Relaxed structures from a DFT study of WF6 adsorbed on bare θ-TaN(0001), ending in Ta

They can include metastable forms and reference structures, such as a clean host or a free molecule. Learned potentials proposed many of the starting structures, and made any amorphous part.

A slab (F6N36Ta48W), relaxed in r2SCAN+rVV10 with the first 36 atoms held:
91
Lattice="10.1499 0 0 -5.0749 8.79 0 0 0 30" pbc="T T F"
Ta 0 0 5
Ta 5.075 0 5
Ta 2.537 1.465 5
Ta 7.612 1.465 5
Ta 0 2.93 5
Ta 5.075 2.93 5
Ta -2.537 4.395 5
Ta 2.537 4.395 5
Ta 0 5.86 5
Ta 5.075 5.86 5
Ta -2.537 7.325 5
Ta 2.537 7.325 5
N 3.383 0 6.44
N 8.458 0 6.44
N 0.846 1.465 6.44
N 5.921 1.465 6.44
N -1.692 2.93 6.44
N 3.383 2.93 6.44
N 0.846 4.395 6.44
N 5.921 4.395 6.44
N -1.692 5.86 6.44
N 3.383 5.86 6.44
N -4.229 7.325 6.44
N 0.846 7.325 6.44
Ta 0 0 7.88
Ta 5.075 0 7.88
Ta 2.537 1.465 7.88
Ta 7.612 1.465 7.88
Ta 0 2.93 7.88
Ta 5.075 2.93 7.88
Ta -2.537 4.395 7.88
Ta 2.537 4.395 7.88
Ta 0 5.86 7.88
Ta 5.075 5.86 7.88
Ta -2.537 7.325 7.88
Ta 2.537 7.325 7.88
N 8.457 0.001 9.32
N 0.843 1.469 9.324
N 5.92 1.461 9.32
N -1.689 2.932 9.327
N 3.381 2.928 9.321
N 0.841 4.394 9.328
N 5.923 4.393 9.32
N -1.69 5.859 9.331
N 3.384 5.858 9.318
N -4.226 7.326 9.323
N 0.843 7.321 9.323
N -1.695 8.786 9.324
Ta -0.001 0.007 10.764
Ta 2.532 1.467 10.767
Ta 7.614 1.466 10.765
Ta -0.003 2.934 10.787
Ta 5.075 2.924 10.757
Ta -2.534 4.397 10.778
Ta 2.535 4.394 10.764
Ta -0.001 5.858 10.785
Ta 5.082 5.859 10.758
Ta -2.535 7.321 10.779
Ta 2.539 7.322 10.757
Ta -0.005 8.783 10.765
N 3.367 0 12.189
N 8.452 0 12.167
N 0.842 1.468 12.19
N 5.915 1.451 12.167
N -1.694 2.936 12.201
N 3.383 2.931 12.169
N 0.844 4.395 12.205
N 5.908 4.38 12.17
N -1.684 5.861 12.224
N 3.397 5.855 12.162
N -4.234 7.335 12.176
N 0.86 7.325 12.176
Ta 5.092 0.018 13.631
Ta 2.538 1.438 13.635
Ta 7.575 1.441 13.633
Ta 5.067 2.928 13.625
Ta 2.585 4.386 13.626
Ta 5.042 5.848 13.615
Ta 2.563 7.344 13.618
Ta -5.059 8.778 13.63
Ta 7.554 4.375 13.656
Ta 0.125 5.881 13.732
Ta -2.58 7.35 13.67
Ta -0.029 2.951 13.755
F -2.342 5.731 15.272
F -0.106 2.574 15.777
F 0.017 6.236 15.765
W -0.772 4.459 16.282
F 7.977 3.414 16.893
F 0.765 4.189 17.243
F -1.426 5.653 17.567

A slab (F6N36Ta48W), relaxed in r2SCAN+rVV10 with the first 36 atoms held:
91
Lattice="10.1499 0 0 -5.0749 8.79 0 0 0 30" pbc="T T F"
Ta 0 0 5
Ta 5.075 0 5
Ta 2.537 1.465 5
Ta 7.612 1.465 5
Ta 0 2.93 5
Ta 5.075 2.93 5
Ta -2.537 4.395 5
Ta 2.537 4.395 5
Ta 0 5.86 5
Ta 5.075 5.86 5
Ta -2.537 7.325 5
Ta 2.537 7.325 5
N 3.383 0 6.44
N 8.458 0 6.44
N 0.846 1.465 6.44
N 5.921 1.465 6.44
N -1.692 2.93 6.44
N 3.383 2.93 6.44
N 0.846 4.395 6.44
N 5.921 4.395 6.44
N -1.692 5.86 6.44
N 3.383 5.86 6.44
N -4.229 7.325 6.44
N 0.846 7.325 6.44
Ta 0 0 7.88
Ta 5.075 0 7.88
Ta 2.537 1.465 7.88
Ta 7.612 1.465 7.88
Ta 0 2.93 7.88
Ta 5.075 2.93 7.88
Ta -2.537 4.395 7.88
Ta 2.537 4.395 7.88
Ta 0 5.86 7.88
Ta 5.075 5.86 7.88
Ta -2.537 7.325 7.88
Ta 2.537 7.325 7.88
N 8.454 0.001 9.316
N 0.849 1.465 9.318
N 5.917 1.468 9.325
N -1.692 2.93 9.32
N 3.39 2.927 9.325
N 0.843 4.397 9.322
N 5.92 4.393 9.326
N -1.692 5.862 9.33
N 3.383 5.859 9.315
N -4.225 7.324 9.321
N 0.837 7.32 9.325
N -1.694 8.785 9.325
Ta 10.148 0.001 10.754
Ta 2.546 1.462 10.767
Ta 7.606 1.466 10.761
Ta 0.003 2.929 10.76
Ta 5.079 2.933 10.789
Ta -2.535 4.398 10.767
Ta 2.543 4.393 10.757
Ta -0.007 5.857 10.791
Ta 5.076 5.861 10.757
Ta -2.537 7.323 10.787
Ta 2.528 7.323 10.752
Ta -0.007 8.787 10.772
N 3.371 5.864 12.147
N 0.856 1.466 12.163
N 5.912 1.467 12.204
N -1.67 2.897 12.176
N 3.4 2.928 12.203
N 0.861 4.379 12.176
N 5.91 4.41 12.219
N -1.702 5.882 12.215
N -4.232 7.329 12.177
N 0.842 7.323 12.182
N -1.702 8.781 12.203
N 3.363 8.784 12.16
Ta 5.073 0.044 13.631
Ta 7.605 1.411 13.621
Ta 2.541 1.462 13.635
Ta 0.08 2.888 13.622
Ta 2.516 4.378 13.601
Ta 7.598 4.378 13.598
Ta 4.98 5.936 13.639
Ta 2.51 7.36 13.606
Ta -5.071 8.787 13.595
Ta 5.068 2.937 13.785
Ta 0.058 5.859 13.836
Ta -2.568 7.322 13.781
F -1.579 2.813 14.936
F -0.073 5.89 15.711
F 4.908 6.047 15.733
W 6.629 5.087 15.824
F 5.421 3.478 15.948
F -2.755 6.931 15.939
F -2.213 4.297 16.862

A slab (F6N36Ta48W), relaxed in rev-vdW-DF2 with the first 36 atoms held:
91
Lattice="10.1844 0 0 -5.0922 8.8199 0 0 0 30.102" pbc="T T F"
Ta 0 0 5.017
Ta 5.092 0 5.017
Ta 2.546 1.47 5.017
Ta 7.638 1.47 5.017
Ta 0 2.94 5.017
Ta 5.092 2.94 5.017
Ta -2.546 4.41 5.017
Ta 2.546 4.41 5.017
Ta 0 5.88 5.017
Ta 5.092 5.88 5.017
Ta -2.546 7.35 5.017
Ta 2.546 7.35 5.017
N 3.394 0 6.462
N 8.487 0 6.462
N 0.849 1.47 6.462
N 5.941 1.47 6.462
N -1.698 2.94 6.462
N 3.395 2.94 6.462
N 0.849 4.41 6.462
N 5.941 4.41 6.462
N -1.698 5.88 6.462
N 3.394 5.88 6.462
N -4.243 7.35 6.462
N 0.849 7.35 6.462
Ta 0 0 7.907
Ta 5.092 0 7.907
Ta 2.546 1.47 7.907
Ta 7.638 1.47 7.907
Ta 0 2.94 7.907
Ta 5.092 2.94 7.907
Ta -2.546 4.41 7.907
Ta 2.546 4.41 7.907
Ta 0 5.88 7.907
Ta 5.092 5.88 7.907
Ta -2.546 7.35 7.907
Ta 2.546 7.35 7.907
N 3.394 0 9.353
N 8.484 0.004 9.355
N 0.846 1.472 9.354
N 5.944 1.47 9.355
N -1.698 2.939 9.363
N 3.396 2.94 9.352
N 0.846 4.407 9.354
N 5.945 4.409 9.355
N -1.7 5.875 9.355
N 3.394 5.879 9.353
N 0.848 7.349 9.351
N -4.244 7.351 9.35
Ta -0.003 0.006 10.801
Ta 5.095 -0.001 10.8
Ta 2.545 1.472 10.8
Ta 7.639 1.473 10.821
Ta -0.003 2.94 10.816
Ta 5.102 2.94 10.805
Ta 2.545 4.408 10.799
Ta 7.639 4.406 10.821
Ta -0.003 5.875 10.801
Ta 5.095 5.881 10.799
Ta -2.548 7.347 10.799
Ta 2.543 7.353 10.799
N 3.393 -0.001 12.205
N 8.477 0.006 12.223
N 0.853 1.467 12.218
N 5.944 1.463 12.227
N 3.41 2.938 12.21
N 0.852 4.411 12.217
N 5.944 4.416 12.227
N -1.707 5.871 12.223
N 3.394 5.878 12.204
N 0.844 7.342 12.211
N 5.934 7.357 12.21
N -1.691 2.938 12.281
Ta 2.573 1.444 13.678
Ta 5.047 2.94 13.67
Ta 2.572 4.428 13.676
Ta 0.008 5.895 13.671
Ta 5.059 5.903 13.672
Ta 2.533 7.339 13.674
Ta -2.563 7.359 13.674
Ta -0.033 8.8 13.672
Ta 5.102 8.798 13.673
Ta 7.632 1.423 13.781
Ta 0.048 2.942 13.754
Ta -2.549 4.454 13.782
F 7.292 1.605 15.804
F 0.577 2.928 15.751
F 7.292 4.268 15.808
W -1.413 2.941 16.388
F -0.658 1.446 17.187
F -0.645 4.422 17.198
F 7.532 2.941 17.809

A slab (F6N36Ta48W), relaxed in vdW-DF2 with the first 36 atoms held:
91
Lattice="10.427 0 0 -5.2135 9.03 0 0 0 30.819" pbc="T T F"
Ta 0 0 5.137
Ta 5.214 0 5.137
Ta 2.606 1.505 5.137
Ta 7.82 1.505 5.137
Ta 0 3.01 5.137
Ta 5.214 3.01 5.137
Ta -2.606 4.515 5.137
Ta 2.606 4.515 5.137
Ta 0 6.02 5.137
Ta 5.213 6.02 5.137
Ta -2.606 7.525 5.137
Ta 2.606 7.525 5.137
N 3.475 0 6.616
N 8.689 0 6.616
N 0.869 1.505 6.616
N 6.083 1.505 6.616
N -1.738 3.01 6.616
N 3.475 3.01 6.616
N 0.869 4.515 6.616
N 6.083 4.515 6.616
N -1.738 6.02 6.616
N 3.475 6.02 6.616
N -4.345 7.525 6.616
N 0.869 7.525 6.616
Ta 0 0 8.095
Ta 5.214 0 8.095
Ta 2.606 1.505 8.095
Ta 7.82 1.505 8.095
Ta 0 3.01 8.095
Ta 5.214 3.01 8.095
Ta -2.606 4.515 8.095
Ta 2.606 4.515 8.095
Ta 0 6.02 8.095
Ta 5.213 6.02 8.095
Ta -2.606 7.525 8.095
Ta 2.606 7.525 8.095
N 3.475 0 9.574
N 8.686 0.004 9.577
N 0.866 1.507 9.576
N 6.086 1.505 9.578
N -1.738 3.009 9.587
N 3.476 3.01 9.573
N 0.866 4.512 9.576
N 6.086 4.514 9.578
N -1.741 6.015 9.577
N 3.475 6.019 9.574
N -4.345 7.526 9.572
N 0.868 7.524 9.572
Ta -0.005 0.008 11.059
Ta 2.605 1.508 11.056
Ta 7.822 1.509 11.084
Ta -0.005 3.009 11.08
Ta 5.226 3.01 11.062
Ta -2.605 4.51 11.084
Ta 2.605 4.512 11.055
Ta -0.005 6.012 11.058
Ta 5.216 6.021 11.056
Ta -2.61 7.522 11.056
Ta 2.603 7.527 11.056
Ta 0.003 9.029 11.056
N 3.474 0 12.486
N 8.675 0.006 12.507
N 0.872 1.504 12.504
N 6.088 1.495 12.51
N 3.495 3.008 12.488
N 0.871 4.513 12.502
N 6.087 4.523 12.51
N -1.751 6.01 12.508
N 3.475 6.017 12.486
N 0.862 7.514 12.49
N 6.074 7.535 12.49
N -1.729 3.008 12.576
Ta 2.639 1.475 14.007
Ta 5.15 3.009 13.996
Ta 2.637 4.536 14.004
Ta 0.016 6.048 13.998
Ta 5.175 6.045 14.001
Ta -2.624 7.535 14.004
Ta 2.593 7.513 14.003
Ta -0.036 9.008 14
Ta 5.231 8.992 14.001
Ta 7.801 1.444 14.132
Ta 0.056 3.013 14.111
Ta -2.622 4.574 14.133
F 0.573 2.998 16.139
F 7.505 1.625 16.19
F 7.505 4.394 16.194
W -1.448 3.013 16.839
F -0.668 1.497 17.649
F -0.653 4.515 17.658
F 7.662 3.014 18.236

A slab (F6N36Ta48W), relaxed in rev-vdW-DF2 with the first 36 atoms held:
91
Lattice="10.1844 0 0 -5.0922 8.8199 0 0 0 30.102" pbc="T T F"
Ta 0 0 5.017
Ta 5.092 0 5.017
Ta 2.546 1.47 5.017
Ta 7.638 1.47 5.017
Ta 0 2.94 5.017
Ta 5.092 2.94 5.017
Ta -2.546 4.41 5.017
Ta 2.546 4.41 5.017
Ta 0 5.88 5.017
Ta 5.092 5.88 5.017
Ta -2.546 7.35 5.017
Ta 2.546 7.35 5.017
N 3.394 0 6.462
N 8.487 0 6.462
N 0.849 1.47 6.462
N 5.941 1.47 6.462
N -1.698 2.94 6.462
N 3.395 2.94 6.462
N 0.849 4.41 6.462
N 5.941 4.41 6.462
N -1.698 5.88 6.462
N 3.394 5.88 6.462
N -4.243 7.35 6.462
N 0.849 7.35 6.462
Ta 0 0 7.907
Ta 5.092 0 7.907
Ta 2.546 1.47 7.907
Ta 7.638 1.47 7.907
Ta 0 2.94 7.907
Ta 5.092 2.94 7.907
Ta -2.546 4.41 7.907
Ta 2.546 4.41 7.907
Ta 0 5.88 7.907
Ta 5.092 5.88 7.907
Ta -2.546 7.35 7.907
Ta 2.546 7.35 7.907
N 3.395 0 9.352
N 0.844 1.469 9.354
N 5.943 1.471 9.354
N -1.699 2.941 9.356
N 3.394 2.942 9.354
N 0.847 4.409 9.36
N 5.943 4.414 9.36
N -1.698 5.877 9.358
N 3.396 5.879 9.356
N 0.85 7.346 9.354
N 5.939 7.348 9.358
N 3.395 8.818 9.36
Ta 5.096 0.001 10.794
Ta 2.545 1.473 10.794
Ta 7.637 1.47 10.803
Ta -0.005 2.937 10.806
Ta 5.095 2.945 10.801
Ta -2.546 4.412 10.814
Ta 2.547 4.409 10.803
Ta -0.003 5.875 10.808
Ta 5.094 5.881 10.814
Ta 2.546 7.345 10.806
Ta -2.545 7.351 10.797
Ta 5.09 8.815 10.808
N 3.414 0.034 12.193
N 8.482 0.003 12.247
N 0.841 1.463 12.227
N 5.943 1.472 12.22
N 3.395 2.943 12.22
N 8.475 2.94 12.243
N 0.853 4.407 12.247
N 5.944 4.415 12.238
N -1.698 5.867 12.239
N 3.401 5.87 12.243
N 0.846 7.34 12.227
N 5.93 7.343 12.239
Ta 0.041 0.023 13.696
Ta 5.072 0.001 13.664
Ta 2.557 1.453 13.664
Ta 7.624 1.489 13.679
Ta -0.006 2.914 13.673
Ta 5.074 2.909 13.669
Ta 2.57 4.407 13.679
Ta -0.001 5.927 13.696
Ta 2.527 7.332 13.673
Ta -2.54 7.36 13.67
Ta 7.62 4.366 13.774
Ta 5.063 5.842 13.774
F 0.82 4.397 15.059
F 3.398 8.789 15.059
F 7.496 4.504 15.883
F 5.244 5.804 15.882
W -3.037 6.501 16.019
F -1.397 6.594 16.913
F -3.778 7.967 16.913

A slab (F6N36Ta48W), relaxed in vdW-DF2 with the first 36 atoms held:
91
Lattice="10.427 0 0 -5.2135 9.03 0 0 0 30.819" pbc="T T F"
Ta 0 0 5.137
Ta 5.214 0 5.137
Ta 2.606 1.505 5.137
Ta 7.82 1.505 5.137
Ta 0 3.01 5.137
Ta 5.214 3.01 5.137
Ta -2.606 4.515 5.137
Ta 2.606 4.515 5.137
Ta 0 6.02 5.137
Ta 5.213 6.02 5.137
Ta -2.606 7.525 5.137
Ta 2.606 7.525 5.137
N 3.475 0 6.616
N 8.689 0 6.616
N 0.869 1.505 6.616
N 6.083 1.505 6.616
N -1.738 3.01 6.616
N 3.475 3.01 6.616
N 0.869 4.515 6.616
N 6.083 4.515 6.616
N -1.738 6.02 6.616
N 3.475 6.02 6.616
N -4.345 7.525 6.616
N 0.869 7.525 6.616
Ta 0 0 8.095
Ta 5.214 0 8.095
Ta 2.606 1.505 8.095
Ta 7.82 1.505 8.095
Ta 0 3.01 8.095
Ta 5.214 3.01 8.095
Ta -2.606 4.515 8.095
Ta 2.606 4.515 8.095
Ta 0 6.02 8.095
Ta 5.213 6.02 8.095
Ta -2.606 7.525 8.095
Ta 2.606 7.525 8.095
N 3.475 0 9.574
N 0.864 1.504 9.576
N 6.085 1.505 9.575
N 3.475 3.012 9.575
N 8.688 3.011 9.579
N 0.867 4.513 9.584
N 6.085 4.519 9.583
N -1.738 6.017 9.582
N 3.477 6.019 9.579
N 0.87 7.521 9.576
N 6.08 7.523 9.582
N 3.475 9.027 9.583
Ta 5.216 0 11.05
Ta 2.606 1.507 11.05
Ta 7.818 1.505 11.06
Ta -0.006 3.007 11.063
Ta 5.218 3.017 11.057
Ta -2.607 4.52 11.076
Ta 2.607 4.513 11.06
Ta -0.004 6.014 11.067
Ta 5.218 6.022 11.076
Ta -2.606 7.526 11.058
Ta 2.607 7.519 11.063
Ta 5.21 9.024 11.067
N 3.495 0.033 12.475
N 8.68 0.001 12.535
N 0.857 1.495 12.51
N 6.084 1.508 12.501
N 3.478 3.013 12.501
N 8.673 3.01 12.53
N 0.874 4.508 12.535
N 6.086 4.521 12.524
N -1.739 6.015 12.531
N 3.483 6.006 12.53
N 0.866 7.51 12.51
N 6.078 7.522 12.531
Ta 0.051 0.035 14.026
Ta 5.19 0.004 13.989
Ta 2.621 1.487 13.989
Ta 7.797 1.529 14.007
Ta -0.008 2.972 14.002
Ta 5.191 2.971 13.997
Ta 2.639 4.507 14.007
Ta 0.005 6.082 14.026
Ta -2.599 7.539 14.026
Ta 2.578 7.499 14.002
Ta 7.808 4.451 14.12
Ta 5.164 5.977 14.12
F 0.838 4.504 15.408
F 3.481 8.997 15.408
F 7.681 4.61 16.254
F 5.364 5.947 16.253
W -3.11 6.654 16.417
F -1.431 6.76 17.31
F -3.86 8.16 17.311
